Relaxed crystal structures

Tl4InBr5 (R-3m), relaxed in r2SCAN+rVV10:
{"group": "R-3m", "cell": {"a": 5.577, "c": 34.132}, "sites": [["In", "3a", 0, 0, 0], ["Tl", "6c", 0, 0, 0.1999], ["Tl", "6c", 0, 0, 0.3997], ["Br", "6c", 0, 0, 0.0998], ["Br", "6c", 0, 0, 0.3002], ["Br", "3b", 0, 0, 0.5]]}

Pb2InO3Br (P2221), relaxed in r2SCAN+rVV10:
{"group": "P222_1", "cell": {"a": 5.371, "b": 9.027, "c": 5.483}, "sites": [["In", "2a", 0.2079, 0, 0], ["Pb", "4e", 0.7368, 0.2679, 0.011], ["O", "2c", 0, 0.1569, 0.25], ["O", "2c", 0, 0.8585, 0.25], ["O", "2d", 0.5, 0.0748, 0.25], ["Br", "2b", 0.2094, 0.5, 0]]}

Tl4InO2Br3 (P-4m2), relaxed in r2SCAN+rVV10:
{"group": "P-4m2", "cell": {"a": 3.785, "c": 17.688}, "sites": [["In", "1a", 0, 0, 0], ["O", "2g", 0, 0.5, 0.0517], ["Tl", "2f", 0.5, 0.5, 0.1546], ["Br", "2e", 0, 0, 0.269], ["Tl", "2f", 0.5, 0.5, 0.3841], ["Br", "1d", 0, 0, 0.5]]}

InRe3Te4Br2 (C2/m), relaxed in r2SCAN+rVV10:
{"group": "C2/m", "cell": {"a": 6.946, "b": 17.671, "c": 9.078, "beta": 96.07}, "sites": [["Re", "4i", 0.2577, 0, 0.0755], ["Re", "8j", 0.9456, 0.0764, 0.1358], ["Te", "4i", 0.6356, 0, 0.216], ["Te", "4i", 0.1595, 0, 0.3567], ["Te", "8j", 0.2669, 0.1525, 0.0842], ["Br", "8j", 0.8638, 0.1828, 0.3215], ["In", "4h", 0, 0.3394, 0.5]]}

InRe3Se4Br2 (C2/m), relaxed in r2SCAN+rVV10:
{"group": "C2/m", "cell": {"a": 6.607, "b": 16.904, "c": 8.896, "beta": 95.08}, "sites": [["Re", "4i", 0.2668, 0, 0.0753], ["Re", "8j", 0.9438, 0.0785, 0.1365], ["Se", "4i", 0.6386, 0, 0.207], ["Se", "4i", 0.1535, 0, 0.3396], ["Se", "8j", 0.2606, 0.1489, 0.0758], ["Br", "8j", 0.8602, 0.1885, 0.321], ["In", "4h", 0, 0.3586, 0.5]]}

InRe3Se4Br2 (P-1), relaxed in r2SCAN+rVV10:
{"group": "P-1", "cell": {"a": 6.584, "b": 8.954, "c": 9.162, "alpha": 83.19, "beta": 69.73, "gamma": 86.77}, "sites": [["In", "2i", 0.0735, 0.0628, 0.2412], ["Re", "2i", 0.2402, 0.5748, 0.4903], ["Re", "2i", 0.3553, 0.3638, 0.6689], ["Re", "2i", 0.4931, 0.6363, 0.6398], ["Se", "2i", 0.1016, 0.576, 0.7841], ["Se", "2i", 0.1196, 0.2929, 0.5214], ["Se", "2i", 0.3804, 0.8374, 0.4608], ["Se", "2i", 0.3906, 0.5753, 0.1971], ["Br", "2i", 0.1411, 0.1756, 0.9001], ["Br", "2i", 0.4743, 0.823, 0.8371]]}
